Relaxed point defects in HgZnGe2As4 (I-4)

Each is one defect in a periodic cell, named by the atoms that it adds and removes. Nearby atoms may have rearranged, and its site needn't be the most stable one. Unless it was free, the lattice is the bulk crystal's, which may come from another functional.

One As vacancy (As23Ge12Hg6Zn6, charge -3), relaxed in r2SCAN+rVV10:
47
Lattice="2.8963 -8.6889 -5.628 2.8963 8.6889 -5.628 8.6889 -2.8963 5.628" pbc="T T T"
Zn 5.812 -2.809 -8.448
As 10.161 -1.262 -7.231
As 7.196 -4.365 -7.078
As 4.35 4.407 -7.062
As 4.492 -1.279 -7.015
Hg 8.042 2.237 -6.29
Hg 2.925 -2.868 -5.651
Ge 11.587 -0.04 -5.655
Ge 5.97 0.285 -5.684
Ge 5.877 -5.793 -5.61
Hg 8.762 -2.785 -5.645
Ge 5.854 5.664 -5.566
Hg 2.926 2.808 -5.506
Hg 3.014 8.449 -5.532
As 10.134 1.489 -4.442
As 7.313 4.158 -4.301
As 7.244 -7.169 -4.172
As 13.041 -1.433 -4.169
As 7.143 -1.322 -4.185
As 4.514 -4.385 -4.148
As 10.214 -4.366 -4.12
As 4.65 7.117 -4.053
As 4.431 1.305 -4.035
Zn 2.789 -5.578 -2.947
Zn 8.766 0.069 -2.946
Ge 11.507 2.847 -2.872
Zn 8.628 5.738 -2.879
Zn 8.618 -5.699 -2.764
Ge 11.634 -2.877 -2.765
Ge 5.801 2.924 -2.796
Ge 5.583 -8.312 -2.66
Ge 5.889 -2.871 -2.748
Zn 2.833 -0.008 -2.723
As 10.063 -7.301 -1.466
As 10.085 -1.471 -1.497
As 7.34 1.516 -1.478
As 10.042 4.277 -1.451
As 4.257 -1.591 -1.449
As 1.48 1.542 -1.376
As 7.176 -4.362 -1.262
Ge 8.706 -2.908 -0.036
Hg 5.818 -0.049 -0.029
Ge 8.667 2.906 0.035
As 10.057 -4.281 1.487
As 7.356 -1.544 1.481
As 10.077 1.546 1.498
Ge 8.7 0.014 2.847

One As vacancy (As23Ge12Hg6Zn6, charge +1), loosely relaxed in r2SCAN+rVV10:
47
Lattice="2.8963 -8.6889 -5.628 2.8963 8.6889 -5.628 8.6889 -2.8963 5.628" pbc="T T T"
Zn 5.74 -2.867 -8.388
Ge 8.651 0.097 -8.308
As 7.169 -4.384 -7.057
As 10.188 -1.386 -7.106
As 4.495 -1.251 -7.025
As 4.305 4.445 -7.047
Ge 6.075 0.337 -5.879
Ge 5.848 -5.854 -5.648
Hg 2.992 -2.884 -5.625
Hg 3.004 8.589 -5.604
Hg 8.709 -2.864 -5.547
Hg 2.856 2.836 -5.538
As 7.094 -1.287 -4.256
As 7.184 -7.237 -4.168
As 4.472 -4.474 -4.159
As 12.992 -1.453 -4.16
As 4.46 1.338 -4.202
As 10.188 1.267 -4.174
As 7.087 4.378 -4.209
As 10.215 -4.426 -4.135
As 4.477 7.16 -4.042
Zn 2.68 -5.555 -2.989
Ge 5.794 -2.859 -2.888
Zn 2.895 -0.012 -2.871
Ge 11.517 2.892 -2.862
Zn 8.7 -5.853 -2.848
Ge 11.595 -2.929 -2.773
Zn 8.623 -0.087 -2.812
Ge 5.719 2.884 -2.812
Zn 8.639 5.727 -2.849
As 7.286 -4.276 -1.56
As 4.268 -1.514 -1.49
As 10.048 -1.539 -1.457
As 1.523 1.498 -1.486
As 7.296 1.55 -1.488
As 10.046 4.285 -1.451
As 10.098 -7.308 -1.44
Ge 8.735 -8.743 -0.023
Ge 2.883 -2.87 -0.033
Ge 8.666 -2.933 -0.027
Hg 5.871 -0.063 -0.041
Ge 8.68 2.893 0.006
Hg 5.889 -5.731 0.084
As 10.034 -4.306 1.433
As 7.305 -1.558 1.5
As 10.051 1.535 1.494
Ge 8.689 -0.012 2.825

One As vacancy (As23Ge12Hg6Zn6, charge -1), loosely relaxed in r2SCAN+rVV10:
47
Lattice="2.8963 -8.6889 -5.628 2.8963 8.6889 -5.628 8.6889 -2.8963 5.628" pbc="T T T"
Zn 5.752 -2.82 -8.427
Ge 8.512 0.309 -8.257
As 10.167 -1.301 -7.198
As 7.16 -4.37 -7.077
As 4.543 -1.216 -7.01
As 4.327 4.394 -7.034
Ge 6.077 0.4 -5.756
Hg 3.016 -2.885 -5.695
Ge 5.87 -5.834 -5.632
Hg 8.755 -2.837 -5.629
Ge 5.76 5.793 -5.625
Hg 2.996 8.526 -5.601
Hg 2.869 2.782 -5.494
As 7.116 -1.337 -4.261
As 7.209 -7.246 -4.21
As 4.49 -4.454 -4.171
As 10.235 -4.403 -4.166
As 13.001 -1.459 -4.175
As 10.215 1.247 -4.19
As 7.079 4.336 -4.19
As 4.415 1.269 -4.105
As 4.535 7.163 -4.046
Zn 2.695 -5.547 -3.03
Zn 8.68 -5.825 -2.899
Ge 5.789 -2.844 -2.856
Ge 11.617 -2.925 -2.764
Zn 8.635 -0.105 -2.831
Zn 2.808 -0.014 -2.785
Ge 5.687 2.863 -2.785
Ge 11.531 2.852 -2.842
Zn 8.625 5.761 -2.84
As 10.078 -7.295 -1.472
As 7.294 -4.285 -1.544
As 10.054 -1.565 -1.453
As 4.242 -1.546 -1.478
As 7.318 1.53 -1.518
As 10.043 4.258 -1.483
As 1.481 1.537 -1.436
Hg 5.849 -0.047 -0.054
Ge 8.73 -8.758 -0.049
Ge 8.691 -2.966 0.005
Ge 8.676 2.883 -0.001
Hg 5.878 -5.747 0.086
As 10.066 -4.358 1.451
As 7.325 -1.57 1.459
As 10.059 1.536 1.486
Ge 8.675 -0.001 2.818

One As vacancy (As23Ge12Hg6Zn6, charge -2, atomic moments summing to 0.6 μB), relaxed in r2SCAN+rVV10:
47
Lattice="2.8963 -8.6889 -5.628 2.8963 8.6889 -5.628 8.6889 -2.8963 5.628" pbc="T T T"
Zn 5.809 -2.794 -8.415
As 10.229 -1.334 -7.193
As 7.213 -4.346 -7.086
As 4.347 4.421 -7.064
As 4.508 -1.247 -7
Hg 7.868 2.081 -6.382
Ge 5.895 -5.786 -5.626
Hg 2.939 -2.858 -5.643
Hg 8.737 -2.781 -5.603
Ge 5.925 0.261 -5.583
Ge 5.835 5.734 -5.591
Hg 2.91 2.825 -5.527
Hg 2.974 8.539 -5.544
As 10.106 1.457 -4.447
As 7.268 4.157 -4.378
As 7.327 -7.154 -4.236
As 4.53 -4.387 -4.16
As 10.214 -4.359 -4.107
As 13.03 -1.401 -4.122
As 7.14 -1.327 -4.136
As 4.384 1.325 -4.015
As 4.604 7.183 -4.047
Zn 2.832 -5.562 -2.925
Zn 8.785 0.051 -2.914
Ge 11.488 2.846 -2.893
Zn 8.647 5.692 -2.918
Ge 5.798 2.928 -2.81
Ge 5.808 -8.394 -2.723
Zn 8.609 -5.681 -2.731
Ge 5.883 -2.898 -2.73
Ge 11.627 -2.868 -2.749
Zn 2.804 -0.004 -2.719
As 10.071 -7.286 -1.467
As 4.259 -1.567 -1.474
As 10.067 -1.5 -1.469
As 7.362 1.54 -1.499
As 10.052 4.276 -1.45
As 1.481 1.562 -1.384
As 7.122 -4.406 -1.226
Hg 5.878 -0.071 -0.086
Ge 8.721 -8.718 -0.015
Ge 8.681 -2.942 -0.023
Ge 8.666 2.918 0.041
As 10.05 -4.291 1.492
As 7.358 -1.545 1.479
As 10.085 1.565 1.499
Ge 8.7 0.029 2.838

One Hg vacancy (As24Ge12Hg5Zn6, charge -2), relaxed in r2SCAN+rVV10:
47
Lattice="2.8963 -8.6889 -5.628 2.8963 8.6889 -5.628 8.6889 -2.8963 5.628" pbc="T T T"
Zn 5.867 -2.785 -8.588
Zn 5.728 2.756 -8.585
Ge 8.646 -0.072 -8.5
As 7.119 -4.416 -7.151
As 4.472 4.387 -7.154
As 4.412 -1.371 -7.13
As 10.225 -1.372 -7.114
As 7.159 1.345 -7.113
Ge 5.735 -5.834 -5.677
Hg 8.686 -2.928 -5.67
Ge 5.756 -0.002 -5.616
Ge 11.64 -0.041 -5.599
Hg 2.92 2.934 -5.64
Hg 8.669 2.86 -5.617
Ge 5.78 5.801 -5.599
As 13.099 -1.628 -4.447
As 4.304 7.366 -4.447
As 7.131 -7.159 -4.164
As 4.425 -4.438 -4.172
As 10.217 -4.417 -4.153
As 7.16 -1.383 -4.177
As 4.385 1.367 -4.114
As 10.254 1.372 -4.141
As 7.198 4.431 -4.11
Ge 11.625 -2.843 -2.874
Zn 8.664 -5.785 -2.826
Ge 5.777 -2.891 -2.812
Zn 8.686 0.004 -2.812
Ge 5.793 2.903 -2.805
Zn 2.76 0.079 -2.688
Ge 11.564 2.934 -2.728
Zn 8.822 5.705 -2.668
As 10.046 -7.324 -1.493
As 7.297 -4.254 -1.454
As 4.258 -1.518 -1.469
As 10.082 -1.523 -1.468
As 7.333 1.56 -1.452
As 1.258 1.394 -1.211
As 10.331 4.407 -1.18
Hg 11.588 -5.807 -0.028
Ge 8.702 -2.891 0.024
Hg 5.794 0.005 0.01
Ge 8.745 2.955 0.001
As 10.073 -4.285 1.481
As 7.322 -1.522 1.486
As 10.056 1.522 1.483
Ge 8.729 -0.032 2.872

One Zn vacancy (As24Ge12Hg6Zn5, charge -2), relaxed in r2SCAN+rVV10:
47
Lattice="2.8963 -8.6889 -5.628 2.8963 8.6889 -5.628 8.6889 -2.8963 5.628" pbc="T T T"
Zn 5.786 -2.881 -8.457
Ge 8.674 0.006 -8.399
As 6.972 1.402 -7.328
As 4.577 4.378 -7.348
As 7.164 -4.428 -7.098
As 10.23 -1.37 -7.086
As 4.389 -1.417 -7.042
Hg 8.535 2.798 -5.797
Hg 3.038 2.981 -5.784
Ge 5.837 0.008 -5.665
Ge 5.726 5.786 -5.683
Ge 5.781 -5.757 -5.565
Hg 8.699 -2.906 -5.633
Ge 11.62 -0.041 -5.558
Hg 2.997 -3.037 -5.498
Hg 14.367 -2.76 -5.487
As 7.178 -7.192 -4.161
As 7.171 -1.372 -4.164
As 4.424 1.378 -4.202
As 10.19 1.434 -4.23
As 7.146 4.413 -4.224
As 4.421 7.191 -4.182
As 10.217 -4.433 -4.137
As 4.363 -4.597 -3.939
As 13.026 -1.201 -3.899
Zn 8.672 -5.809 -2.776
Ge 5.766 -2.906 -2.848
Ge 11.617 -2.902 -2.805
Zn 2.893 0.013 -2.821
Zn 8.729 0.013 -2.842
Ge 5.787 2.904 -2.836
Ge 11.583 2.907 -2.791
Zn 8.663 5.768 -2.835
As 7.282 -4.249 -1.459
As 4.283 -1.518 -1.467
As 10.085 -1.531 -1.468
As 7.329 1.546 -1.489
As 10.084 -7.329 -1.432
As 1.522 1.522 -1.425
As 10.074 4.316 -1.426
Ge 8.7 -2.896 0.005
Hg 5.821 -0.002 -0.013
Ge 8.699 2.907 0.014
As 10.102 1.489 1.418
As 10.071 -4.288 1.451
As 7.341 -1.522 1.478
Ge 8.72 0.004 2.836

One Ge vacancy (As24Ge11Hg6Zn6, charge -4), loosely relaxed in r2SCAN+rVV10:
47
Lattice="2.8963 -8.6889 -5.628 2.8963 8.6889 -5.628 8.6889 -2.8963 5.628" pbc="T T T"
Zn 5.931 -2.998 -8.324
Zn 5.748 2.897 -8.337
As 4.463 -1.398 -7.122
As 10.192 -1.37 -7.111
As 7.17 1.369 -7.013
As 4.4 4.448 -6.976
Hg 8.503 -3.027 -5.843
Ge 5.8 -5.67 -5.679
Ge 11.553 0.015 -5.617
Ge 5.717 0.013 -5.532
Hg 3.015 2.71 -5.411
Hg 8.54 3.064 -5.443
As 7.149 -7.177 -4.26
As 10.226 -4.43 -4.276
As 7.204 -1.428 -4.195
As 4.442 7.187 -4.151
As 4.375 -4.424 -4.113
As 12.945 -1.374 -4.148
As 10.201 1.396 -4.143
As 4.738 1.504 -3.905
As 6.883 4.321 -3.912
Zn 2.968 0.119 -2.952
Zn 8.665 -5.784 -2.905
Zn 8.614 5.731 -2.935
Ge 5.793 -8.631 -2.813
Ge 11.575 -2.96 -2.833
Ge 5.777 -2.873 -2.809
Ge 11.606 2.89 -2.767
Zn 8.628 0.025 -2.697
As 7.214 1.772 -1.748
As 4.402 3.941 -1.708
As 10.045 -7.316 -1.489
As 7.269 -4.301 -1.461
As 4.258 -1.473 -1.499
As 1.517 1.533 -1.459
As 10.043 4.258 -1.473
As 10.115 -1.539 -1.443
Hg 5.958 0.116 -0.217
Ge 8.672 2.746 -0.077
Hg 11.585 -5.78 -0.011
Ge 8.67 -2.9 -0.011
Hg 11.579 5.771 -0.015
Ge 3.018 -2.884 0.082
As 7.284 -1.499 1.43
As 10.057 -4.249 1.479
As 10.102 1.515 1.491
Ge 8.7 -0.005 2.806

One Ge vacancy (As24Ge11Hg6Zn6, charge -3, atomic moments summing to 0.6 μB), relaxed in r2SCAN+rVV10:
47
Lattice="2.8963 -8.6889 -5.628 2.8963 8.6889 -5.628 8.6889 -2.8963 5.628" pbc="T T T"
Zn 5.902 -2.968 -8.38
Zn 5.754 2.889 -8.339
As 4.438 -1.413 -7.13
As 10.202 -1.382 -7.107
As 7.173 1.371 -7.01
As 4.404 4.444 -6.976
Hg 8.542 -3.019 -5.806
Ge 5.803 -5.68 -5.666
Hg 2.893 -2.893 -5.622
Ge 5.708 0.003 -5.571
Ge 11.549 0.012 -5.617
Hg 3.026 2.712 -5.415
Hg 8.542 3.08 -5.439
As 7.154 -7.189 -4.249
As 10.229 -4.428 -4.241
As 7.183 -1.413 -4.197
As 4.451 7.181 -4.151
As 4.379 -4.426 -4.104
As 12.948 -1.374 -4.149
As 10.196 1.405 -4.145
As 4.731 1.462 -3.93
As 6.887 4.329 -3.912
Zn 2.965 0.107 -2.963
Zn 8.663 -5.799 -2.891
Ge 5.795 -8.637 -2.799
Ge 5.779 -2.872 -2.804
Ge 11.571 -2.937 -2.829
Zn 8.633 0.017 -2.751
Ge 11.606 2.886 -2.768
As 7.198 1.747 -1.722
As 4.39 3.999 -1.667
As 10.045 -7.32 -1.479
As 7.272 -4.307 -1.466
As 4.262 -1.467 -1.495
As 1.532 1.529 -1.468
As 10.044 4.264 -1.476
As 10.106 -1.514 -1.44
Hg 5.962 0.101 -0.188
Ge 8.661 2.78 -0.08
Ge 8.673 -2.899 -0.025
Ge 3.024 -2.886 0.067
As 7.298 -1.509 1.44
As 10.049 -4.252 1.479
As 10.101 1.503 1.474
Zn 5.718 -2.957 2.675
Ge 8.701 -0.001 2.806
Hg 8.686 -2.909 5.611

One interstitial As atom (As25Ge12Hg6Zn6, charge +1), loosely relaxed in r2SCAN+rVV10:
49
Lattice="2.8963 -8.6889 -5.628 2.8963 8.6889 -5.628 8.6889 -2.8963 5.628" pbc="T T T"
Zn 5.836 -2.867 -8.493
Zn 4.868 3.043 -8.367
As 7.258 -4.423 -7.229
As 10.28 -1.51 -7.148
As 4.41 -1.425 -7.093
As 7.657 1.227 -6.865
As 4.16 4.622 -6.867
Ge 5.985 -5.778 -5.701
Hg 8.693 -2.941 -5.667
Ge 5.817 0.018 -5.692
Ge 11.418 0.01 -5.678
Hg 2.869 -8.483 -5.573
Hg 2.879 -2.974 -5.535
As 7.248 -7.219 -4.174
As 10.12 -4.533 -4.194
As 4.719 -4.331 -4.183
As 12.595 -1.473 -4.2
As 7.249 -1.324 -4.24
As 4.494 1.379 -4.196
As 7.161 4.517 -4.162
As 4.42 7.233 -4.214
As 10.211 1.472 -4.15
As 4.04 -6.517 -3.335
Ge 5.957 -8.84 -2.858
Zn 8.744 0.026 -2.85
Ge 5.882 2.897 -2.876
Zn 8.743 -5.929 -2.781
Ge 11.445 -3.062 -2.792
Ge 5.976 -2.794 -2.765
Zn 2.967 0.02 -2.813
As 7.469 -4.233 -1.506
As 4.362 -1.496 -1.48
As 10.071 -1.541 -1.489
As 1.598 1.55 -1.468
As 7.378 1.54 -1.521
As 10.091 -7.398 -1.395
As 10.074 4.355 -1.399
Ge 8.766 -2.879 0.035
Ge 2.931 -2.806 -0.015
Hg 5.9 0.028 -0.022
Ge 8.701 2.905 -0.01
Hg 5.946 -5.473 0.107
Hg 11.473 -0.098 0.129
As 10.116 -4.259 1.515
As 7.377 -1.515 1.454
As 10.038 1.544 1.499
Zn 5.914 -2.914 2.789
Ge 8.724 -0.012 2.843
Ge 8.636 -5.676 2.865

One interstitial As atom (As25Ge12Hg6Zn6, charge +3), loosely relaxed in r2SCAN+rVV10:
49
Lattice="2.8963 -8.6889 -5.628 2.8963 8.6889 -5.628 8.6889 -2.8963 5.628" pbc="T T T"
Hg 5.779 -0.025 -11.176
Zn 5.852 -2.86 -8.369
Ge 8.709 -0.068 -8.33
As 7.246 -4.408 -7.079
As 4.451 -1.327 -7.088
As 7.174 1.367 -7.112
As 4.443 4.449 -7.124
As 10.194 -1.413 -6.993
Hg 2.96 2.921 -5.657
Ge 5.95 -5.84 -5.641
Hg 2.91 -2.786 -5.613
Ge 5.817 0.024 -5.607
Ge 11.585 -0.011 -5.595
Hg 8.66 2.825 -5.619
Ge 5.759 5.76 -5.553
Hg 8.657 -2.904 -5.535
As 4.427 -4.505 -4.283
As 4.47 1.416 -4.17
As 10.251 1.414 -4.18
As 7.229 4.436 -4.178
As 10.294 -4.324 -4.112
As 7.143 -1.365 -4.135
As 13.006 -1.331 -4.147
As 4.456 7.181 -4.119
As 7.153 -6.975 -3.779
Zn 2.844 0.013 -2.995
Ge 5.733 -2.941 -2.92
Zn 8.762 -0.018 -2.884
Zn 2.932 -5.767 -2.812
Ge 11.651 -2.821 -2.772
Ge 5.839 2.964 -2.836
Zn 8.643 5.79 -2.723
Zn 8.752 -5.351 -2.575
As 10.071 -7.408 -1.558
As 4.048 -1.696 -1.649
As 7.51 1.663 -1.555
As 10.108 -1.454 -1.474
As 10.095 4.286 -1.433
As 7.16 -4.116 -1.347
As 1.687 1.37 -1.34
Hg 5.736 -0.051 -0.928
Ge 8.616 -2.707 -0.038
Ge 8.779 2.926 0.133
As 9.925 -4.207 1.374
As 6.621 0.978 1.543
As 10.207 1.524 1.52
As 7.417 -1.434 1.724
Ge 8.69 -5.758 2.831
Ge 9.019 -0.032 3.005

One interstitial As atom (As25Ge12Hg6Zn6, charge -1), loosely relaxed in r2SCAN+rVV10:
49
Lattice="2.8963 -8.6889 -5.628 2.8963 8.6889 -5.628 8.6889 -2.8963 5.628" pbc="T T T"
Zn 5.739 -2.868 -8.437
As 10.46 -1.667 -7.258
As 7.052 -4.487 -7.094
As 4.342 -1.313 -7.122
As 4.386 4.345 -7.103
As 6.63 2.12 -6.555
As 8.544 0.694 -6.519
Hg 8.747 -3.039 -5.792
Ge 11.506 -0.013 -5.701
Ge 5.72 -5.865 -5.606
Hg 2.926 -2.967 -5.626
Ge 5.502 0.231 -5.626
Ge 5.712 5.755 -5.624
Hg 14.351 -2.828 -5.529
As 7.482 -0.929 -4.815
As 7.204 -7.272 -4.278
As 4.508 -4.392 -4.156
As 10.274 1.515 -4.21
As 4.344 7.165 -4.215
As 10.129 -4.463 -4.138
As 12.856 -1.312 -4.14
As 4.153 1.328 -3.979
As 6.918 4.682 -3.785
Ge 6.029 -8.996 -2.984
Zn 2.894 -5.739 -2.973
Ge 5.984 -2.703 -3.006
Zn 8.72 0.109 -2.965
Ge 11.521 -2.888 -2.851
Zn 8.581 -5.903 -2.782
Ge 5.675 2.826 -2.779
Ge 11.651 2.87 -2.749
Zn 2.747 -0.103 -2.636
As 9.998 -1.516 -1.563
As 10.053 -7.346 -1.481
As 7.247 -4.294 -1.507
As 4.213 -1.704 -1.545
As 7.277 1.473 -1.529
As 1.391 1.496 -1.423
As 10.142 4.153 -1.376
Hg 5.718 -0.128 -0.191
Ge 8.729 -2.974 -0.09
Hg 11.497 -0.039 -0.012
Ge 8.596 2.854 0.006
Hg 5.849 -5.167 0.486
As 7.378 -1.531 1.311
As 10.075 -4.309 1.464
As 10.014 1.519 1.462
Zn 6.205 -3.044 2.745
Ge 8.654 -0.026 2.784

One interstitial As atom (As25Ge12Hg6Zn6, charge -3), loosely relaxed in r2SCAN+rVV10:
49
Lattice="2.8963 -8.6889 -5.628 2.8963 8.6889 -5.628 8.6889 -2.8963 5.628" pbc="T T T"
Zn 5.841 -2.701 -8.546
As 7.05 -4.38 -7.133
As 4.399 -1.255 -7.121
As 10.164 -1.326 -7.143
As 7.143 1.413 -7.121
As 4.365 4.4 -7.092
Hg 3.214 -3.231 -5.892
Ge 5.774 -5.982 -5.752
Hg 8.629 -2.85 -5.714
Ge 5.815 0.028 -5.607
Ge 5.712 5.826 -5.642
Hg 8.638 2.855 -5.522
Ge 11.22 0.081 -5.398
As 7.277 -7.394 -4.498
As 4.532 -4.598 -4.175
As 10.26 -4.333 -4.238
As 12.862 -1.292 -4.206
As 7.108 4.484 -4.15
As 4.427 7.349 -4.242
As 7.112 -1.405 -4.125
As 4.432 1.369 -4.122
As 9.901 1.341 -3.792
Zn 8.681 -5.858 -3.232
Ge 5.837 -8.551 -2.886
Zn 2.768 0.001 -2.899
As 9.771 -8.114 -2.843
Zn 2.848 -5.768 -2.845
Ge 5.79 -3.013 -2.784
Ge 11.549 -2.813 -2.837
Ge 11.535 2.906 -2.778
Ge 5.748 2.959 -2.75
Zn 8.327 -0.022 -2.474
Ge 12.052 -7.76 -2.349
As 1.401 1.62 -1.735
As 7.317 -4.573 -1.596
As 4.157 -1.584 -1.613
As 9.991 4.319 -1.504
As 9.915 -1.668 -1.435
As 7.009 1.571 -1.149
As 9.322 -6.758 -0.869
Hg 11.536 -11.439 -0.129
Hg 11.59 -0.198 -0.124
Ge 8.732 -3.309 -0.019
Hg 6.019 -0.92 0.014
Ge 8.722 2.913 -0.005
As 10.315 1.646 1.266
As 10.254 -4.579 1.413
As 7.815 -1.785 1.593
Zn 5.845 -2.793 2.69

One interstitial As atom (As25Ge12Hg6Zn6, charge +2, atomic moments summing to 0.5 μB), loosely relaxed in r2SCAN+rVV10:
49
Lattice="2.8963 -8.6889 -5.628 2.8963 8.6889 -5.628 8.6889 -2.8963 5.628" pbc="T T T"
Hg 5.782 -0.003 -11.19
Zn 5.83 -2.875 -8.376
Ge 8.679 -0.061 -8.333
As 7.251 -4.408 -7.085
As 4.443 -1.351 -7.059
As 7.161 1.366 -7.085
As 4.464 4.468 -7.129
As 10.215 -1.378 -7.01
Ge 5.915 -5.82 -5.66
Hg 2.977 2.936 -5.676
Hg 8.685 -2.887 -5.563
Hg 2.878 -2.819 -5.589
Ge 5.809 0.016 -5.593
Hg 8.674 2.845 -5.628
Ge 5.776 5.794 -5.565
As 4.458 -4.476 -4.27
As 4.456 1.416 -4.169
As 10.263 1.419 -4.183
As 7.22 4.448 -4.188
As 10.275 -4.34 -4.102
As 7.161 -1.366 -4.134
As 13.008 -1.325 -4.132
As 4.436 7.178 -4.12
As 7.077 -6.986 -3.829
Ge 5.774 -2.949 -2.89
Zn 2.857 0.031 -2.941
Zn 8.803 -0.033 -2.898
Ge 5.837 2.966 -2.859
Zn 2.958 -5.754 -2.823
Ge 11.66 -2.844 -2.769
Zn 8.647 5.772 -2.717
Zn 8.783 -5.455 -2.566
As 4.104 -1.66 -1.634
As 7.541 1.683 -1.637
As 10.107 -7.34 -1.46
As 10.121 -1.472 -1.467
As 7.224 -4.145 -1.354
As 1.64 1.418 -1.371
As 10.084 4.277 -1.403
Hg 5.833 -0.041 -0.937
Ge 8.719 -8.674 0.036
Ge 8.646 -2.728 -0.013
Ge 8.74 2.9 0.132
As 9.955 -4.193 1.414
As 10.179 1.504 1.51
As 6.468 0.891 1.574
As 7.346 -1.465 1.662
Ge 8.689 -5.746 2.84
Ge 8.923 -0.02 2.966

One interstitial As atom (As25Ge12Hg6Zn6, charge -2, atomic moments summing to 0.6 μB), loosely relaxed in r2SCAN+rVV10:
49
Lattice="2.8963 -8.6889 -5.628 2.8963 8.6889 -5.628 8.6889 -2.8963 5.628" pbc="T T T"
Zn 5.878 -2.694 -8.551
Zn 5.766 2.908 -8.443
As 7.066 -4.379 -7.141
As 4.403 -1.308 -7.117
As 10.174 -1.339 -7.135
As 7.147 1.381 -7.103
As 4.363 4.386 -7.081
Hg 3.1 -3.21 -5.859
Ge 5.783 -5.958 -5.748
Hg 8.63 -2.864 -5.71
Ge 5.801 0.003 -5.604
Ge 5.725 5.811 -5.641
Hg 8.653 2.86 -5.55
Ge 11.24 0.025 -5.36
As 7.274 -7.376 -4.486
As 4.451 7.351 -4.253
As 4.498 -4.584 -4.199
As 10.271 -4.33 -4.242
As 12.885 -1.319 -4.164
As 7.126 4.471 -4.159
As 7.13 -1.405 -4.131
As 4.439 1.374 -4.129
As 9.901 1.332 -3.816
Zn 8.685 -5.835 -3.229
Ge 5.849 -8.56 -2.874
As 9.754 -8.129 -2.854
Zn 2.79 0.019 -2.894
Ge 5.763 -2.99 -2.836
Ge 11.557 -2.84 -2.817
Ge 11.549 2.872 -2.797
Ge 5.765 2.954 -2.758
Zn 8.333 -0.011 -2.48
Ge 12.021 -7.773 -2.38
As 1.392 1.642 -1.7
As 7.27 -4.512 -1.637
As 4.179 -1.588 -1.6
As 10.026 4.31 -1.529
As 9.913 -1.659 -1.448
As 7.025 1.573 -1.15
As 9.307 -6.794 -0.852
Hg 11.528 -11.448 -0.117
Ge 8.685 -3.268 -0.052
Hg 11.567 -0.204 -0.105
Hg 6.03 -0.876 0.018
Ge 8.738 2.922 -0.016
As 10.321 1.669 1.286
As 10.215 -4.523 1.39
As 7.81 -1.771 1.616
Zn 5.843 -2.801 2.696

One interstitial Hg atom (As24Ge12Hg7Zn6, charge +2), loosely relaxed in r2SCAN+rVV10:
49
Lattice="2.8963 -8.6889 -5.628 2.8963 8.6889 -5.628 8.6889 -2.8963 5.628" pbc="T T T"
Zn 5.818 -2.846 -8.389
Zn 5.769 2.957 -8.402
Ge 8.609 0.057 -8.307
As 4.444 -1.33 -7.065
As 10.21 -1.278 -7.061
As 4.303 4.385 -7.067
As 7.183 -4.339 -7.008
As 7.099 1.427 -7.019
Hg 2.971 -8.592 -5.587
Hg 2.978 -2.878 -5.623
Hg 8.737 -2.824 -5.593
Ge 5.777 0.026 -5.559
Hg 8.674 2.896 -5.594
Ge 5.674 5.72 -5.59
Ge 5.798 -5.69 -5.546
As 10.262 1.413 -4.181
As 7.112 4.417 -4.169
As 4.432 -4.361 -4.096
As 10.264 -4.336 -4.146
As 7.184 -1.336 -4.123
As 12.987 -1.336 -4.134
As 4.399 1.391 -4.122
As 4.423 7.213 -4.128
As 7.088 -6.989 -3.931
Zn 8.821 -0.052 -2.887
Zn 2.857 0.027 -2.855
Ge 5.937 -2.947 -2.791
Ge 11.639 -2.853 -2.776
Ge 11.577 2.932 -2.779
Ge 5.693 2.968 -2.789
Zn 8.547 5.818 -2.787
Zn 8.893 -5.763 -2.744
As 7.662 1.918 -1.779
As 4.087 -1.799 -1.671
As 10.155 4.442 -1.477
As 10.173 -7.33 -1.423
As 7.377 -4.335 -1.414
As 10.072 -1.56 -1.433
As 1.633 1.567 -1.402
Hg 7.277 0.115 -0.154
Ge 8.75 -8.646 0.026
Ge 8.763 -2.983 0.045
Hg 4.531 -0.109 0.045
Hg 11.524 -0.031 0.041
Ge 8.836 3.093 0.043
As 10.112 -4.336 1.48
As 10.118 1.583 1.491
As 7.468 -1.626 1.618
Ge 8.819 0.028 2.9

One interstitial Hg atom (As24Ge12Hg7Zn6, charge +1, atomic moments summing to 0.6 μB), relaxed in r2SCAN+rVV10:
49
Lattice="2.8963 -8.6889 -5.628 2.8963 8.6889 -5.628 8.6889 -2.8963 5.628" pbc="T T T"
Zn 5.804 -2.864 -8.382
Ge 8.612 0.07 -8.299
As 4.431 -1.337 -7.076
As 10.213 -1.274 -7.061
As 4.289 4.388 -7.052
As 7.166 -4.354 -7.011
As 7.087 1.439 -7.021
Hg 2.957 -8.609 -5.559
Hg 2.973 -2.897 -5.62
Hg 8.747 -2.855 -5.616
Ge 5.765 0.024 -5.574
Hg 8.658 2.913 -5.578
Ge 5.648 5.749 -5.582
Ge 5.804 -5.707 -5.527
As 10.287 -4.34 -4.156
As 7.187 -1.344 -4.164
As 4.376 1.4 -4.163
As 10.251 1.42 -4.164
As 7.083 4.437 -4.166
As 4.458 -4.347 -4.085
As 12.982 -1.319 -4.13
As 4.408 7.213 -4.082
As 7.112 -6.984 -3.914
Zn 8.797 -0.055 -2.893
Zn 2.876 -5.703 -2.777
Ge 5.962 -2.928 -2.761
Ge 11.639 -2.85 -2.775
Zn 2.889 0.023 -2.84
Ge 5.676 2.956 -2.794
Zn 8.553 5.852 -2.823
Zn 8.936 -5.764 -2.745
As 7.672 1.934 -1.801
As 4.072 -1.789 -1.662
As 10.153 4.478 -1.515
As 10.161 -7.339 -1.421
As 7.391 -4.386 -1.438
As 10.036 -1.575 -1.449
As 1.672 1.507 -1.369
Hg 7.335 0.114 -0.167
Ge 8.738 -8.63 0.034
Ge 8.756 -3.019 0.034
Hg 4.571 -0.095 0.042
Hg 11.445 -0.013 0.034
Ge 8.862 3.1 0.013
As 10.132 -4.33 1.484
As 10.077 1.59 1.518
As 7.493 -1.638 1.601
Ge 8.689 -5.743 2.847
Ge 8.843 -0.006 2.95
